Relaxed point defects in ZrO2 (Pca21)

Each is one defect in a periodic cell, named by the atoms that it adds and removes. Nearby atoms may have rearranged, and its site needn't be the most stable one. Unless it was free, the lattice is the bulk crystal's, which may come from another functional.

Nb in place of one Zr atom (NbO128Zr63, charge +1), relaxed in r2SCAN:
192
Lattice="0 10.1458 10.1966 0 10.1458 -10.1966 -10.5737 10.1458 0" pbc="T T T"
O -1.153 10.373 -8.956
O -3.861 15.033 -8.912
O -6.503 15.403 -8.912
O -9.148 20.121 -8.938
O -1.946 13.042 -8.354
O -7.222 18.102 -8.371
Zr -0.148 8.958 -7.65
Zr -2.81 11.347 -7.633
Zr -5.455 14.033 -7.64
Zr -8.09 16.396 -7.646
O -1.426 10.328 -6.387
O -4.072 15.033 -6.364
O -6.716 15.405 -6.362
O -9.353 20.108 -6.379
O -8.657 22.496 -5.864
O -0.706 7.958 -5.83
O -3.36 12.338 -5.819
O -6.001 13.025 -5.814
O -0.715 13.017 -5.836
O -8.641 17.411 -5.825
O -3.352 17.408 -5.819
O -5.994 18.1 -5.821
Zr -2.482 8.964 -5.102
Zr -5.129 11.325 -5.094
Zr -7.769 14.034 -5.101
Zr -2.482 14.035 -5.097
Zr -10.412 16.41 -5.104
Zr -5.127 16.401 -5.094
Zr -7.765 19.104 -5.099
Zr -10.411 21.472 -5.102
O -1.212 5.262 -3.817
O -3.861 9.956 -3.815
O -6.507 10.333 -3.81
O -1.216 10.328 -3.825
O -9.152 15.027 -3.814
O -3.86 15.028 -3.815
O -6.504 15.398 -3.813
O -1.216 15.403 -3.817
O -9.145 20.103 -3.824
O -3.86 20.104 -3.817
O -6.501 20.473 -3.817
O -9.146 25.175 -3.819
O -1.932 7.946 -3.278
O -4.582 12.333 -3.268
O -7.23 13.028 -3.259
O -1.932 13.022 -3.277
O -9.861 17.404 -3.27
O -4.576 17.406 -3.269
O -7.217 18.094 -3.273
O -1.936 18.105 -3.262
O -9.859 22.483 -3.285
O -7.218 23.163 -3.28
Zr -0.145 3.901 -2.58
Zr -5.446 8.954 -2.551
Zr -0.162 8.958 -2.553
Zr -8.083 11.332 -2.55
Zr -2.799 6.252 -2.54
Zr -2.805 11.328 -2.548
Zr -5.445 14.033 -2.546
Zr -0.161 14.028 -2.549
Zr -8.086 16.404 -2.548
Zr -2.807 16.396 -2.549
Zr -5.445 19.106 -2.548
Zr -8.092 21.469 -2.549
O -1.422 5.189 -1.263
O -4.077 9.956 -1.266
O -6.736 10.314 -1.265
O -1.429 10.322 -1.269
O -9.356 14.998 -1.26
O -4.073 15.032 -1.262
O -6.714 15.401 -1.265
O -1.429 15.403 -1.267
O -9.358 20.096 -1.266
O -4.055 20.105 -1.268
O -6.709 20.475 -1.266
O -9.358 25.181 -1.269
O -0.665 2.779 -0.673
O -3.344 7.251 -0.717
O -0.716 7.93 -0.735
O -5.991 7.951 -0.719
O -8.665 12.29 -0.663
O -3.359 12.339 -0.723
O -6.021 13.01 -0.728
O -0.711 13.022 -0.725
O -8.637 17.393 -0.719
O -3.351 17.411 -0.721
O -5.994 18.099 -0.723
O -0.713 18.103 -0.729
O -8.641 22.48 -0.727
O -3.338 22.486 -0.723
O -5.993 23.169 -0.722
O -8.651 27.576 -0.743
Zr -2.512 3.89 0.026
Zr -5.128 6.254 0
Zr -7.754 8.943 0.013
Zr -2.481 8.957 0.002
Nb -10.404 11.324 -0.017
Zr -5.122 11.325 0.001
Zr -7.761 14.039 0.009
Zr -2.48 14.032 0.002
Zr -10.409 16.394 0.002
Zr -5.126 16.403 0.003
Zr -7.766 19.102 0.001
Zr -2.479 19.102 -0.006
Zr -10.411 21.472 0.001
Zr -5.122 21.473 0.001
Zr -7.771 24.174 0
Zr -10.413 26.544 -0.006
O -1.212 5.252 1.283
O -3.855 9.958 1.283
O -6.496 10.329 1.284
O -1.212 10.326 1.282
O -9.147 15.022 1.286
O -3.856 15.036 1.285
O -6.505 15.394 1.279
O -1.215 15.413 1.284
O -9.14 20.103 1.287
O -3.832 20.118 1.284
O -6.492 20.473 1.283
O -9.146 25.182 1.279
O -9.899 12.311 1.744
O -4.577 7.26 1.828
O -1.931 7.953 1.829
O -4.58 12.337 1.824
O -7.232 13.027 1.831
O -1.933 13.029 1.829
O -9.865 17.405 1.823
O -4.571 17.414 1.824
O -7.216 18.096 1.827
O -1.93 18.129 1.825
O -9.864 22.481 1.829
O -4.58 22.488 1.823
O -7.224 23.172 1.831
O -9.856 27.561 1.816
Zr -0.163 3.889 2.55
Zr -8.079 11.323 2.541
Zr -2.801 11.33 2.548
Zr -0.16 14.033 2.547
Zr -8.092 16.404 2.55
Zr -2.801 16.41 2.548
Zr -2.803 6.263 2.555
Zr -5.439 8.96 2.552
Zr -0.157 8.96 2.553
Zr -5.443 14.034 2.554
Zr -5.443 19.107 2.554
Zr -8.092 21.474 2.553
O -1.424 5.253 3.827
O -4.07 9.962 3.832
O -6.716 10.332 3.828
O -1.426 10.334 3.836
O -9.36 15.031 3.829
O -4.068 15.035 3.833
O -6.716 15.402 3.831
O -1.427 15.404 3.833
O -9.359 20.104 3.844
O -4.073 20.109 3.833
O -6.716 20.475 3.835
O -9.357 25.179 3.831
O -0.712 7.954 4.38
O -3.351 12.337 4.378
O -5.998 13.024 4.373
O -0.705 13.029 4.386
O -8.64 17.407 4.374
O -3.352 17.414 4.371
O -5.996 18.1 4.379
O -8.64 22.479 4.386
Zr -2.484 8.962 5.098
Zr -5.125 11.33 5.1
Zr -7.769 14.031 5.095
Zr -2.482 14.034 5.098
Zr -10.413 16.399 5.095
Zr -5.123 16.403 5.102
Zr -7.769 19.102 5.101
Zr -10.412 21.475 5.105
O -1.218 10.33 6.39
O -3.852 15.031 6.386
O -6.501 15.401 6.379
O -9.142 20.096 6.409
O -4.569 12.338 6.927
O -1.918 13.029 6.944
O -9.864 17.406 6.92
O -4.571 17.403 6.931
O -7.216 18.094 6.924
O -9.856 22.481 6.938
Zr -0.17 8.945 7.64
Zr -2.807 11.334 7.642
Zr -5.452 14.034 7.647
Zr -8.089 16.395 7.641
O -4.077 15.029 8.934
O -6.719 15.402 8.932
O -1.395 10.368 8.953
O -9.415 20.153 8.964

Nb in place of one Zr atom (NbO64Zr31, charge +1), relaxed in HSE06:
96
Lattice="10.5737 0 0 5.2868 -10.1458 0 5.2868 0 -10.1966" pbc="T T T"
Zr 16.031 -8.961 -10.184
Zr 13.387 -6.258 -10.179
Zr 18.637 -6.259 -10.16
Zr 10.746 -3.898 -10.185
Zr 16.019 -3.879 -10.192
Zr 8.115 -1.208 -10.173
Zr 13.385 -1.192 -10.193
O 20.014 -9.928 -8.957
O 14.677 -9.978 -8.91
O 12.013 -5.253 -8.906
O 17.297 -5.24 -8.915
O 9.373 -4.901 -8.912
O 14.651 -4.899 -8.915
O 6.731 -0.157 -8.937
O 12.046 -0.157 -8.905
O 11.253 -7.972 -8.471
O 16.577 -7.928 -8.392
O 8.633 -7.256 -8.364
O 13.926 -7.277 -8.381
O 6.015 -2.861 -8.393
O 11.301 -2.863 -8.394
O 8.657 -2.201 -8.383
O 13.945 -2.177 -8.391
Zr 13.065 -8.965 -7.648
Zr 18.335 -8.935 -7.621
Zr 10.409 -6.26 -7.639
Zr 15.69 -6.257 -7.629
Zr 7.769 -3.882 -7.633
Zr 13.053 -3.874 -7.639
Zr 5.137 -1.186 -7.644
Zr 10.427 -1.187 -7.626
O 9.135 -9.972 -6.384
O 14.419 -9.964 -6.364
O 6.491 -5.244 -6.365
O 11.776 -5.241 -6.366
O 9.139 -4.9 -6.367
O 14.416 -4.896 -6.362
O 6.498 -0.172 -6.377
O 11.775 -0.166 -6.348
O 12.477 -7.924 -5.879
O 7.2 -7.937 -5.829
O 9.846 -7.283 -5.846
O 15.135 -7.277 -5.828
O 7.211 -2.868 -5.836
O 12.494 -2.859 -5.846
O 4.57 -2.199 -5.845
O 9.854 -2.202 -5.833
Zr 10.738 -8.961 -5.097
Zr 16.019 -8.955 -5.076
Zr 8.096 -6.256 -5.093
Zr 13.374 -6.26 -5.095
Zr 5.448 -3.877 -5.094
Zr 10.74 -3.885 -5.09
Zr 8.094 -1.186 -5.093
Zr 13.383 -1.186 -5.093
O 9.366 -9.966 -3.819
O 14.651 -9.974 -3.808
O 6.716 -5.256 -3.812
O 12.016 -5.248 -3.812
O 9.366 -4.9 -3.815
O 14.658 -4.896 -3.816
O 6.721 -0.174 -3.822
O 12.017 -0.183 -3.787
O 6.015 -7.941 -3.273
O 11.305 -7.934 -3.301
O 8.646 -7.279 -3.281
O 13.953 -7.28 -3.279
O 6.013 -2.873 -3.286
O 11.3 -2.871 -3.287
O 3.371 -2.214 -3.298
O 8.653 -2.203 -3.28
Zr 5.137 -6.247 -2.574
Zr 7.776 -8.955 -2.543
Zr 13.049 -8.954 -2.546
Zr 10.41 -6.259 -2.54
Zr 7.768 -3.888 -2.54
Zr 13.058 -3.891 -2.539
Zr 5.121 -1.195 -2.546
Zr 10.401 -1.2 -2.55
O 9.119 -9.995 -1.266
O 6.494 -5.28 -1.26
O 11.77 -5.243 -1.259
O 3.85 -4.97 -1.262
O 9.134 -4.901 -1.262
O 6.5 -0.179 -1.265
O 14.452 -9.934 -1.241
O 1.142 -0.121 -1.23
O 1.919 -2.856 -0.752
O 7.185 -7.994 -0.676
O 12.502 -7.931 -0.743
O 4.619 -7.387 -0.685
O 9.832 -7.298 -0.747
O 7.216 -2.878 -0.734
O 4.565 -2.233 -0.749
O 9.85 -2.198 -0.747
Nb 5.459 -8.964 -0.012

Nb in place of one Zr atom (NbO64Zr31, atomic moments summing to 0.9 μB), loosely relaxed in HSE06:
96
Lattice="10.5737 0 0 5.2868 -10.1458 0 5.2868 0 -10.1966" pbc="T T T"
Nb 10.768 -8.954 -10.177
Zr 16.024 -8.959 -10.192
Zr 13.379 -6.256 -10.194
Zr 18.675 -6.268 -10.19
Zr 10.742 -3.884 -10.187
Zr 16.028 -3.886 -10.188
Zr 8.098 -1.186 -10.186
Zr 13.397 -1.172 -10.189
O 14.651 -9.971 -8.914
O 19.941 -9.934 -8.901
O 12.009 -5.258 -8.912
O 17.298 -5.247 -8.92
O 9.373 -4.899 -8.915
O 14.65 -4.898 -8.918
O 6.711 -0.198 -8.906
O 12.01 -0.175 -8.915
O 11.266 -7.981 -8.424
O 16.577 -7.94 -8.389
O 8.642 -7.261 -8.372
O 13.922 -7.282 -8.392
O 6.003 -2.874 -8.382
O 11.294 -2.869 -8.382
O 8.652 -2.206 -8.388
O 13.939 -2.195 -8.387
Zr 13.056 -8.971 -7.644
Zr 18.34 -8.959 -7.643
Zr 10.405 -6.257 -7.642
Zr 15.693 -6.258 -7.646
Zr 7.762 -3.887 -7.643
Zr 13.051 -3.883 -7.645
Zr 5.122 -1.179 -7.648
Zr 10.411 -1.185 -7.639
O 9.135 -9.972 -6.361
O 14.418 -9.97 -6.366
O 6.489 -5.249 -6.369
O 11.777 -5.243 -6.368
O 9.137 -4.901 -6.369
O 14.419 -4.898 -6.367
O 6.492 -0.174 -6.362
O 11.778 -0.172 -6.362
O 12.485 -7.929 -5.868
O 15.137 -7.281 -5.85
O 7.21 -7.94 -5.836
O 9.853 -7.279 -5.843
O 7.215 -2.871 -5.833
O 12.5 -2.866 -5.84
O 4.569 -2.204 -5.836
O 9.856 -2.203 -5.838
Zr 10.741 -8.958 -5.089
Zr 16.025 -8.956 -5.089
Zr 8.093 -6.257 -5.091
Zr 13.383 -6.261 -5.095
Zr 5.452 -3.886 -5.089
Zr 10.738 -3.883 -5.09
Zr 8.098 -1.188 -5.088
Zr 13.386 -1.187 -5.087
O 9.374 -9.967 -3.814
O 14.661 -9.972 -3.813
O 6.729 -5.243 -3.816
O 12.015 -5.244 -3.821
O 9.372 -4.895 -3.817
O 14.658 -4.897 -3.814
O 6.733 -0.167 -3.814
O 12.018 -0.176 -3.806
O 6.014 -7.934 -3.302
O 11.3 -7.935 -3.293
O 8.655 -7.271 -3.288
O 13.94 -7.283 -3.308
O 6.011 -2.861 -3.287
O 11.299 -2.863 -3.288
O 3.37 -2.206 -3.286
O 8.654 -2.2 -3.28
Zr 7.768 -8.951 -2.547
Zr 13.064 -8.952 -2.537
Zr 5.123 -6.267 -2.539
Zr 10.414 -6.256 -2.545
Zr 7.766 -3.882 -2.543
Zr 13.054 -3.888 -2.544
Zr 5.126 -1.181 -2.541
Zr 10.413 -1.181 -2.537
O 9.135 -9.971 -1.267
O 14.442 -9.954 -1.255
O 6.494 -5.242 -1.267
O 11.78 -5.244 -1.269
O 3.851 -4.904 -1.264
O 9.137 -4.894 -1.267
O 6.502 -0.174 -1.267
O 1.199 -0.138 -1.256
O 4.548 -7.311 -0.767
O 7.188 -7.933 -0.748
O 12.483 -7.937 -0.74
O 9.842 -7.28 -0.744
O 1.922 -2.856 -0.746
O 7.214 -2.861 -0.732
O 4.568 -2.205 -0.738
O 9.858 -2.199 -0.737

Nb in place of one Zr atom (NbO64Zr31, charge -1, atomic moments summing to 1.8 μB), loosely relaxed in HSE06:
96
Lattice="10.5737 0 0 5.2868 -10.1458 0 5.2868 0 -10.1966" pbc="T T T"
Nb 10.776 -8.986 -10.162
Zr 18.69 -6.272 -10.195
Zr 10.735 -3.88 -10.185
Zr 16.031 -3.895 -10.181
Zr 8.089 -1.173 -10.193
Zr 13.391 -1.178 -10.189
O 14.632 -9.968 -8.922
O 19.874 -9.97 -8.89
O 17.294 -5.256 -8.91
O 12.012 -5.247 -8.915
O 9.37 -4.897 -8.909
O 14.653 -4.899 -8.912
O 6.706 -0.231 -8.868
O 11.98 -0.191 -8.923
O 11.324 -7.925 -8.373
O 16.579 -7.949 -8.39
O 8.648 -7.266 -8.369
O 13.945 -7.286 -8.4
O 5.993 -2.884 -8.369
O 11.291 -2.873 -8.372
O 8.649 -2.213 -8.378
O 13.937 -2.214 -8.385
Zr 18.337 -8.973 -7.657
Zr 15.697 -6.261 -7.65
Zr 10.396 -1.185 -7.65
Zr 13.039 -8.96 -7.645
Zr 10.411 -6.263 -7.639
Zr 7.758 -3.891 -7.642
Zr 13.052 -3.89 -7.642
Zr 5.112 -1.173 -7.65
O 9.135 -9.97 -6.356
O 14.421 -9.974 -6.371
O 6.488 -5.253 -6.361
O 11.779 -5.245 -6.361
O 9.131 -4.895 -6.357
O 14.422 -4.898 -6.362
O 11.782 -0.182 -6.374
O 6.485 -0.174 -6.347
O 15.137 -7.282 -5.855
O 7.216 -7.942 -5.85
O 12.5 -7.941 -5.836
O 9.861 -7.275 -5.835
O 7.216 -2.87 -5.829
O 12.502 -2.871 -5.829
O 4.567 -2.206 -5.827
O 9.861 -2.202 -5.834
Zr 10.739 -8.954 -5.08
Zr 16.033 -8.957 -5.104
Zr 8.094 -6.265 -5.085
Zr 13.388 -6.263 -5.09
Zr 5.455 -3.888 -5.084
Zr 10.738 -3.885 -5.086
Zr 8.099 -1.185 -5.089
Zr 13.387 -1.185 -5.086
O 9.375 -9.978 -3.816
O 14.663 -9.965 -3.824
O 6.744 -5.232 -3.815
O 12.017 -5.246 -3.817
O 9.378 -4.896 -3.812
O 14.662 -4.903 -3.81
O 6.734 -0.173 -3.809
O 12.006 -0.169 -3.824
O 6.018 -7.915 -3.338
O 11.298 -7.941 -3.282
O 8.667 -7.285 -3.302
O 13.936 -7.284 -3.301
O 6.007 -2.858 -3.284
O 11.296 -2.865 -3.278
O 3.364 -2.204 -3.277
O 8.656 -2.205 -3.289
Zr 7.747 -8.95 -2.537
Zr 13.068 -8.963 -2.538
Zr 5.12 -6.279 -2.512
Zr 10.411 -6.261 -2.544
Zr 7.768 -3.879 -2.538
Zr 13.052 -3.888 -2.536
Zr 5.125 -1.175 -2.538
Zr 10.418 -1.167 -2.53
O 9.154 -9.953 -1.269
O 14.416 -10.001 -1.289
O 11.781 -5.254 -1.271
O 6.488 -5.227 -1.265
O 3.852 -4.872 -1.262
O 9.135 -4.898 -1.268
O 1.276 -0.237 -1.273
O 6.498 -0.176 -1.267
O 7.222 -7.896 -0.81
O 4.527 -7.245 -0.761
O 12.492 -7.954 -0.732
O 9.861 -7.268 -0.738
O 1.933 -2.889 -0.716
O 7.205 -2.862 -0.734
O 4.565 -2.193 -0.732
O 9.859 -2.216 -0.736
Zr 10.73 -8.961 -0.002
Zr 8.086 -6.261 0.001

F in place of one O atom (FO63Zr32, charge -1), loosely relaxed in r2SCAN:
96
Lattice="10.5737 0 0 5.2868 -10.1458 0 5.2868 0 -10.1966" pbc="T T T"
Zr 16.024 -8.958 -10.151
Zr 15.99 -3.891 -10.194
Zr 8.1 -1.188 -10.167
Zr 13.271 -1.309 -10.078
O 9.308 -4.758 -8.957
O 14.705 -10.007 -8.874
O 19.985 -9.925 -8.874
O 11.917 -5.256 -8.937
O 17.262 -5.246 -8.919
O 14.604 -4.906 -8.945
O 6.741 -0.094 -8.91
O 12.083 -0.041 -8.903
O 11.543 -2.562 -8.838
O 16.574 -7.892 -8.356
O 13.874 -7.286 -8.377
O 8.683 -7.193 -8.371
O 6.025 -2.845 -8.391
F 11.265 -7.898 -8.339
O 8.672 -2.18 -8.333
O 13.973 -2.193 -8.311
Zr 7.739 -3.876 -7.66
Zr 13.163 -9.009 -7.588
Zr 18.374 -8.895 -7.639
Zr 15.665 -6.218 -7.649
Zr 10.374 -6.016 -7.598
Zr 12.886 -3.874 -7.586
Zr 10.473 -1.335 -7.56
Zr 5.128 -1.173 -7.629
O 9.167 -9.922 -6.351
O 6.494 -5.259 -6.386
O 14.443 -4.864 -6.372
O 6.526 -0.186 -6.369
O 11.814 -0.176 -6.362
O 14.469 -9.961 -6.336
O 11.905 -5.444 -6.274
O 9.095 -4.897 -6.345
O 7.217 -7.963 -5.798
O 12.54 -8.012 -5.809
O 9.866 -7.263 -5.83
O 15.158 -7.28 -5.829
O 7.22 -2.886 -5.827
O 12.518 -2.831 -5.82
O 4.604 -2.15 -5.802
O 9.854 -2.13 -5.727
Zr 10.77 -3.905 -5.184
Zr 16.027 -8.985 -5.085
Zr 10.751 -8.933 -5.091
Zr 8.08 -6.281 -5.085
Zr 13.41 -6.272 -5.076
Zr 5.421 -3.887 -5.122
Zr 8.079 -1.189 -5.074
Zr 13.395 -1.147 -5.093
O 14.636 -9.957 -3.783
O 9.358 -9.941 -3.796
O 6.68 -5.286 -3.849
O 12.009 -5.25 -3.789
O 9.35 -4.904 -3.846
O 14.639 -4.894 -3.821
O 6.707 -0.189 -3.793
O 12.002 -0.182 -3.805
O 5.99 -7.969 -3.252
O 11.28 -7.945 -3.27
O 8.623 -7.265 -3.253
O 5.979 -2.887 -3.316
O 11.286 -2.864 -3.27
O 3.347 -2.189 -3.294
O 8.628 -2.201 -3.284
O 13.925 -7.29 -3.239
Zr 5.106 -6.275 -2.558
Zr 10.417 -6.237 -2.561
Zr 7.771 -3.921 -2.628
Zr 5.119 -1.192 -2.559
Zr 7.763 -8.964 -2.525
Zr 13.038 -8.982 -2.507
Zr 13.035 -3.862 -2.55
Zr 10.375 -1.224 -2.537
O 6.514 -5.289 -1.301
O 11.772 -5.248 -1.255
O 3.85 -4.912 -1.293
O 9.137 -4.886 -1.296
O 1.187 -0.21 -1.267
O 9.11 -9.964 -1.232
O 14.387 -9.983 -1.22
O 6.44 -0.187 -1.235
O 7.218 -2.887 -0.91
O 4.516 -2.226 -0.801
O 7.183 -7.969 -0.683
O 12.492 -7.926 -0.72
O 4.573 -7.279 -0.707
O 9.84 -7.268 -0.724
O 1.918 -2.873 -0.71
O 9.831 -2.196 -0.691
Zr 5.39 -9.028 -0.069
Zr 5.472 -3.877 -0.103
Zr 8.09 -6.257 -0.019
Zr 13.372 -6.241 -0.002

F in place of one O atom (FO127Zr64, charge +1), loosely relaxed in r2SCAN:
192
Lattice="0 10.1458 10.1966 0 10.1458 -10.1966 -10.5737 10.1458 0" pbc="T T T"
O -1.195 10.358 -8.922
O -3.869 15.03 -8.916
O -6.509 15.416 -8.913
O -1.892 13.041 -8.367
O -7.231 18.124 -8.352
Zr -0.162 8.969 -7.645
Zr -2.806 11.343 -7.647
Zr -5.451 14.042 -7.646
Zr -8.096 16.408 -7.648
O -1.424 10.344 -6.371
O -4.071 15.041 -6.363
O -6.718 15.41 -6.366
O -9.35 20.119 -6.374
O -8.661 22.501 -5.867
O -0.708 7.967 -5.826
O -3.356 12.343 -5.823
O -5.999 13.034 -5.818
O -0.718 13.038 -5.846
O -8.645 17.411 -5.817
O -3.362 17.42 -5.83
O -5.997 18.099 -5.815
Zr -2.484 8.968 -5.099
Zr -5.129 11.334 -5.096
Zr -7.773 14.04 -5.097
Zr -2.496 14.028 -5.083
Zr -10.421 16.407 -5.097
Zr -5.131 16.402 -5.09
Zr -7.772 19.088 -5.078
Zr -10.416 21.488 -5.096
O -1.217 5.263 -3.811
O -3.864 9.962 -3.816
O -6.505 10.339 -3.808
O -1.217 10.338 -3.821
O -9.156 15.031 -3.814
O -3.862 15.034 -3.812
O -6.508 15.406 -3.814
O -1.217 15.405 -3.822
O -9.15 20.114 -3.821
O -3.859 20.108 -3.814
O -6.501 20.476 -3.813
O -9.14 25.186 -3.808
O -1.935 7.957 -3.276
O -4.58 12.343 -3.271
O -7.231 13.032 -3.263
O -1.933 13.027 -3.277
O -9.864 17.415 -3.269
O -4.579 17.413 -3.269
O -7.225 18.101 -3.264
O -1.933 18.095 -3.283
O -9.858 22.496 -3.289
O -7.215 23.169 -3.286
Zr -0.168 8.969 -2.553
Zr -8.087 11.331 -2.55
Zr -2.808 11.331 -2.552
Zr -0.164 3.889 -2.548
Zr -2.806 6.262 -2.549
Zr -5.453 8.962 -2.545
Zr -5.453 14.039 -2.546
Zr -0.159 14.039 -2.549
Zr -8.094 16.399 -2.549
Zr -2.812 16.403 -2.547
Zr -5.447 19.109 -2.544
Zr -8.089 21.478 -2.549
O -1.426 5.252 -1.262
O -4.075 9.964 -1.266
O -6.725 10.334 -1.252
O -1.43 10.336 -1.27
O -9.358 15.033 -1.265
O -4.076 15.036 -1.265
O -6.718 15.408 -1.266
O -1.429 15.411 -1.268
O -9.358 20.107 -1.27
O -4.067 20.109 -1.267
O -6.714 20.482 -1.264
O -9.36 25.185 -1.265
O -0.705 2.877 -0.704
O -3.356 7.265 -0.719
O -6.003 7.957 -0.716
O -0.714 7.956 -0.725
O -8.669 12.325 -0.693
O -3.361 12.343 -0.723
O -6.016 13.026 -0.721
O -0.715 13.033 -0.727
O -8.643 17.406 -0.713
O -3.357 17.413 -0.72
O -5.999 18.104 -0.719
O -0.713 18.11 -0.729
O -8.643 22.49 -0.73
O -3.348 22.484 -0.722
O -5.998 23.174 -0.725
O -8.635 27.559 -0.719
Zr -10.445 11.273 -0.094
Zr -2.489 3.888 -0.002
Zr -5.129 6.249 -0.012
Zr -7.769 8.957 0.013
Zr -2.483 8.968 -0.003
Zr -5.125 11.335 0
Zr -7.779 14.034 -0.009
Zr -2.487 14.041 0.001
Zr -10.413 16.414 -0.01
Zr -5.136 16.402 0
Zr -7.767 19.11 0.004
Zr -2.49 19.1 0.003
Zr -10.415 21.482 -0.003
Zr -5.124 21.48 0.002
Zr -7.773 24.182 0.003
Zr -10.411 26.558 -0.002
O -1.253 5.308 1.287
O -3.854 9.965 1.283
O -9.141 10.055 1.274
O -6.482 10.326 1.299
O -1.215 10.341 1.279
O -9.194 14.994 1.297
O -3.871 15.037 1.283
O -6.528 15.397 1.281
O -1.22 15.418 1.282
O -9.148 20.109 1.282
O -3.851 20.115 1.284
O -6.499 20.481 1.285
O -9.151 25.189 1.284
O -4.59 7.265 1.817
O -1.945 7.977 1.837
O -4.594 12.342 1.83
F -9.898 12.361 1.846
O -7.273 13.014 1.825
O -1.94 13.038 1.828
O -9.874 17.4 1.829
O -4.582 17.413 1.823
O -7.226 18.099 1.832
O -1.938 18.116 1.829
O -9.863 22.492 1.823
O -4.563 22.497 1.823
O -7.218 23.177 1.826
O -9.854 27.59 1.809
Zr -2.838 6.285 2.537
Zr -0.164 8.969 2.547
Zr -2.807 11.34 2.549
Zr -0.234 4.019 2.591
Zr -5.431 8.954 2.558
Zr -8.004 11.289 2.593
Zr -5.461 14.037 2.552
Zr -0.165 14.043 2.55
Zr -8.102 16.407 2.55
Zr -2.811 16.408 2.55
Zr -5.448 19.112 2.552
Zr -8.093 21.48 2.551
O -1.43 5.275 3.824
O -4.071 9.968 3.835
O -6.706 10.321 3.845
O -1.427 10.342 3.826
O -4.085 15.036 3.827
O -9.376 15.056 3.847
O -6.729 15.402 3.834
O -1.434 15.413 3.834
O -9.362 20.114 3.828
O -4.068 20.115 3.829
O -6.714 20.485 3.835
O -9.362 25.188 3.831
O -0.709 7.965 4.381
O -3.356 12.344 4.381
O -6.018 13.012 4.358
O -0.71 13.036 4.379
O -8.638 17.422 4.374
O -3.355 17.415 4.375
O -5.994 18.106 4.377
O -8.644 22.489 4.379
Zr -2.485 8.972 5.089
Zr -5.119 11.338 5.107
Zr -7.778 14.036 5.101
Zr -2.485 14.043 5.099
Zr -10.404 16.43 5.123
Zr -5.126 16.409 5.102
Zr -7.767 19.116 5.097
Zr -10.415 21.482 5.1
O -1.224 10.335 6.375
O -3.861 15.037 6.38
O -6.502 15.405 6.38
O -9.148 20.109 6.375
O -4.574 12.34 6.923
O -1.934 13.033 6.928
O -9.858 17.41 6.93
O -4.581 17.411 6.932
O -7.222 18.102 6.923
O -9.873 22.472 6.949
Zr -0.171 8.953 7.622
Zr -2.811 11.34 7.64
Zr -5.448 14.038 7.647
Zr -8.081 16.404 7.655
O -1.419 10.334 8.918
O -4.069 15.031 8.927
O -6.711 15.403 8.929
O -9.361 20.082 8.91

F in place of one O atom (FO63Zr32, charge +1), loosely relaxed in HSE06:
96
Lattice="10.5737 0 0 5.2868 -10.1458 0 5.2868 0 -10.1966" pbc="T T T"
Zr 16.036 -8.963 -10.192
Zr 18.659 -6.264 -10.186
Zr 8.101 -1.193 -10.176
Zr 13.382 -1.201 -10.189
O 14.692 -9.981 -8.9
O 19.967 -9.95 -8.922
O 11.968 -5.294 -8.899
O 17.28 -5.246 -8.912
O 14.636 -4.904 -8.914
O 9.329 -4.849 -8.909
O 12.034 -0.172 -8.911
O 6.736 -0.082 -8.923
F 11.261 -7.915 -8.368
O 16.591 -7.928 -8.393
O 8.69 -7.264 -8.382
O 13.899 -7.299 -8.389
O 11.293 -2.887 -8.392
O 6.01 -2.839 -8.405
O 8.638 -2.173 -8.358
O 13.937 -2.2 -8.385
Zr 13.155 -9.01 -7.594
Zr 18.341 -8.947 -7.637
Zr 15.687 -6.258 -7.636
Zr 10.334 -6.127 -7.592
Zr 7.73 -3.861 -7.649
Zr 13.052 -3.89 -7.641
Zr 5.121 -1.176 -7.635
Zr 10.441 -1.206 -7.632
O 9.147 -9.959 -6.37
O 14.444 -9.985 -6.353
O 6.48 -5.245 -6.366
O 11.768 -5.228 -6.351
O 9.131 -4.884 -6.371
O 14.411 -4.904 -6.36
O 6.509 -0.169 -6.377
O 11.79 -0.165 -6.366
O 12.486 -7.933 -5.88
O 9.851 -7.267 -5.856
O 7.21 -7.935 -5.834
O 15.131 -7.298 -5.85
O 7.207 -2.874 -5.833
O 12.5 -2.855 -5.849
O 4.575 -2.2 -5.844
O 9.865 -2.202 -5.823
Zr 10.741 -8.953 -5.094
Zr 16.04 -8.959 -5.076
Zr 8.087 -6.263 -5.078
Zr 13.38 -6.267 -5.087
Zr 5.443 -3.886 -5.083
Zr 10.753 -3.867 -5.063
Zr 8.094 -1.207 -5.079
Zr 13.392 -1.184 -5.094
O 9.374 -9.968 -3.812
O 14.657 -9.979 -3.818
O 6.723 -5.255 -3.812
O 12.023 -5.248 -3.808
O 9.372 -4.904 -3.819
O 14.66 -4.907 -3.81
O 6.725 -0.175 -3.822
O 12.022 -0.176 -3.817
O 6.013 -7.953 -3.269
O 11.305 -7.934 -3.306
O 8.652 -7.282 -3.288
O 13.948 -7.29 -3.297
O 6.012 -2.871 -3.282
O 11.308 -2.874 -3.28
O 3.373 -2.213 -3.296
O 8.655 -2.217 -3.29
Zr 13.048 -8.961 -2.554
Zr 10.408 -1.204 -2.562
Zr 7.782 -8.965 -2.539
Zr 5.124 -6.268 -2.538
Zr 10.415 -6.259 -2.542
Zr 7.766 -3.896 -2.543
Zr 13.067 -3.889 -2.532
Zr 5.122 -1.191 -2.541
O 9.135 -9.977 -1.255
O 14.436 -9.972 -1.277
O 6.502 -5.258 -1.266
O 11.781 -5.251 -1.264
O 3.856 -4.916 -1.26
O 9.142 -4.899 -1.27
O 1.209 -0.204 -1.285
O 6.5 -0.182 -1.269
O 7.185 -7.957 -0.708
O 12.499 -7.943 -0.745
O 4.569 -7.291 -0.723
O 9.843 -7.289 -0.744
O 1.932 -2.874 -0.725
O 7.21 -2.878 -0.731
O 4.562 -2.212 -0.735
O 9.854 -2.203 -0.743
Zr 5.421 -9.025 -0.094
Zr 8.097 -6.265 -0.004
Zr 5.454 -3.892 -0.006
Zr 10.735 -3.889 -0.002
